Relaxed point defects in Ca3Ni2Ge3 (Cmcm)

Each is one defect in a periodic cell, named by the atoms that it adds and removes. Nearby atoms may have rearranged, and its site needn't be the most stable one. Unless it was free, the lattice is the bulk crystal's, which may come from another functional.

One Ni vacancy (Ca30Ge30Ni19), relaxed in r2SCAN:
79
Lattice="0 -10.676 0 -10.5239 5.338 0 0 0 -14.1209" pbc="T T T"
Ge 0 -9.215 -13.58
Ge -2.109 -3.881 -13.563
Ge -6.294 -3.826 -13.561
Ge -8.415 1.457 -13.563
Ge -4.23 1.512 -13.561
Ni -2.105 -8.398 -12.781
Ni -8.419 -3.06 -12.781
Ni 0 -3.074 -12.784
Ni -4.194 -3.073 -12.749
Ni -6.33 2.265 -12.749
Ca -8.417 -6.19 -12.575
Ca -4.221 -6.17 -12.565
Ca 0 -6.189 -12.568
Ca -2.107 -0.852 -12.575
Ca -6.303 -0.832 -12.565
Ca 0 -9.253 -10.643
Ge -6.335 -7.199 -10.6
Ge -2.109 -7.171 -10.592
Ca -6.333 -3.911 -10.587
Ca -2.065 -3.929 -10.578
Ge -4.189 -1.861 -10.6
Ge -8.415 -1.833 -10.592
Ge 0 -1.817 -10.597
Ca -8.459 1.409 -10.578
Ca -4.191 1.427 -10.587
Ca -4.274 -6.147 -8.659
Ca -6.25 -0.809 -8.659
Ca -8.416 -6.186 -8.607
Ca 0 -6.219 -8.568
Ca -2.108 -0.848 -8.607
Ni -2.079 -8.364 -8.366
Ni -4.206 -3.06 -8.415
Ni 0 -3.058 -8.374
Ni -8.445 -3.026 -8.366
Ni -6.317 2.278 -8.415
Ge 0 -9.245 -7.729
Ge -2.118 -3.892 -7.599
Ge -6.322 -3.794 -7.6
Ge -8.406 1.446 -7.599
Ge -4.202 1.544 -7.6
Ge -2.216 -6.709 -6.578
Ge -8.308 -1.371 -6.578
Ge -6.318 -6.833 -6.514
Ge -4.206 -1.495 -6.514
Ge 0 -1.436 -6.507
Ni -4.208 -7.583 -5.681
Ni -2.096 -2.271 -5.723
Ni -6.316 -2.245 -5.681
Ni -8.428 3.067 -5.723
Ca -4.227 -4.495 -5.499
Ca 0 -4.479 -5.519
Ca -8.496 -4.408 -5.508
Ca -6.297 0.843 -5.499
Ca -2.028 0.93 -5.508
Ca -6.342 -6.758 -3.537
Ca -2.073 -6.767 -3.538
Ge -6.321 -3.486 -3.529
Ge -2.098 -3.518 -3.531
Ca -8.451 -1.429 -3.538
Ca -4.182 -1.42 -3.537
Ca 0 -1.412 -3.521
Ge -8.426 1.82 -3.531
Ge -4.203 1.852 -3.529
Ge 0 -8.927 -3.283
Ca -4.215 -4.517 -1.557
Ca -6.309 0.821 -1.557
Ca -8.356 -4.527 -1.513
Ca 0 -4.505 -1.541
Ca -2.167 0.811 -1.513
Ni -4.206 -7.611 -1.366
Ni -6.318 -2.273 -1.366
Ni 0 -7.63 -1.279
Ni -2.1 -2.302 -1.331
Ni -8.424 3.036 -1.331
Ge -6.309 -6.864 -0.548
Ge -2.117 -6.81 -0.546
Ge -8.406 -1.472 -0.546
Ge -4.214 -1.526 -0.548
Ge 0 -1.489 -0.549
